Relaxed structures: Fm-3m NaI(100) on R-3m RbLaSe2(10-14)

2 cells of NaI(100) on 1 of RbLaSe2(10-14), with [011] along [1-210]; the film is strained by +4.3% and −1.5% in the plane and −0.3% along its normal. The learned potential PET-MAD placed the film on the substrate, for up to three pairs of terminations. DFT then relaxed up to 6 Å on each side of the interface, with the rest of the substrate held and the rest of the film rigid, and the same atoms of each slab alone.

The interface (12 I, 6 La, 12 Na, 6 Rb and 12 Se atoms), relaxed in r2SCAN+rVV10:
48
Lattice="4.4428 0 0 0 9.4079 0 0 0 50.4" pbc="T T F"
Se 0 1.649 7.511
Rb 2.224 8.343 7.59
La 2.22 3.541 7.891
Se 4.439 5.635 7.898
Se 2.219 3.689 10.795
Rb 4.442 1.017 10.896
La 4.44 5.773 10.887
Se 2.215 7.802 11.084
Se 0 5.765 13.927
Rb 2.221 3.114 14.121
La 2.221 7.818 14.121
Se 0 0.463 14.316
Se 2.221 7.863 17.152
La 0 0.508 17.346
Rb 0 5.212 17.346
Se 2.221 2.561 17.541
Se 4.441 0.532 20.355
La 2.219 2.572 20.59
Rb 2.22 7.281 20.553
Se 4.44 4.62 20.737
Se 2.217 2.636 23.645
La 4.439 4.739 23.725
Rb 4.439 9.35 23.688
Se 2.217 6.698 23.933
Na 2.213 2.212 26.815
Na 2.214 6.996 26.871
I 4.435 4.542 27.04
I 4.434 9.335 27.138
I 2.208 6.922 30.149
I 2.208 2.26 30.166
Na 4.429 4.582 30.243
Na 4.428 9.305 30.241
Na 2.207 2.237 33.376
I 4.429 4.589 33.376
Na 2.207 6.941 33.376
I 4.429 9.293 33.376
I 2.207 2.237 36.556
Na 4.429 4.589 36.556
I 2.207 6.941 36.556
Na 4.429 9.293 36.556
I 4.431 4.59 39.698
I 4.431 9.294 39.698
Na 2.221 2.243 39.762
Na 2.221 6.947 39.762
Na 4.438 4.589 42.787
Na 4.438 9.293 42.787
I 2.214 2.235 42.954
I 2.214 6.939 42.954

The strained slab of Fm-3m NaI(100) alone (12 I and 12 Na atoms), relaxed in r2SCAN+rVV10:
24
Lattice="4.4428 0 0 0 9.4079 0 0 0 30.24" pbc="T T F"
I 4.43 4.582 7.132
I 4.43 9.286 7.132
Na 2.21 2.229 7.299
Na 2.21 6.933 7.299
Na 4.425 4.583 10.325
Na 4.425 9.287 10.325
I 2.202 2.233 10.389
I 2.202 6.937 10.389
Na 2.201 2.233 13.53
I 4.423 4.585 13.53
Na 2.201 6.936 13.53
I 4.423 9.289 13.53
I 2.201 2.233 16.71
Na 4.423 4.585 16.71
I 2.201 6.936 16.71
Na 4.423 9.289 16.71
Na 2.215 2.238 19.916
I 4.425 4.585 19.852
Na 2.215 6.942 19.916
I 4.425 9.289 19.852
Na 4.432 4.584 22.941
Na 4.432 9.288 22.941
I 2.208 2.23 23.108
I 2.208 6.934 23.108
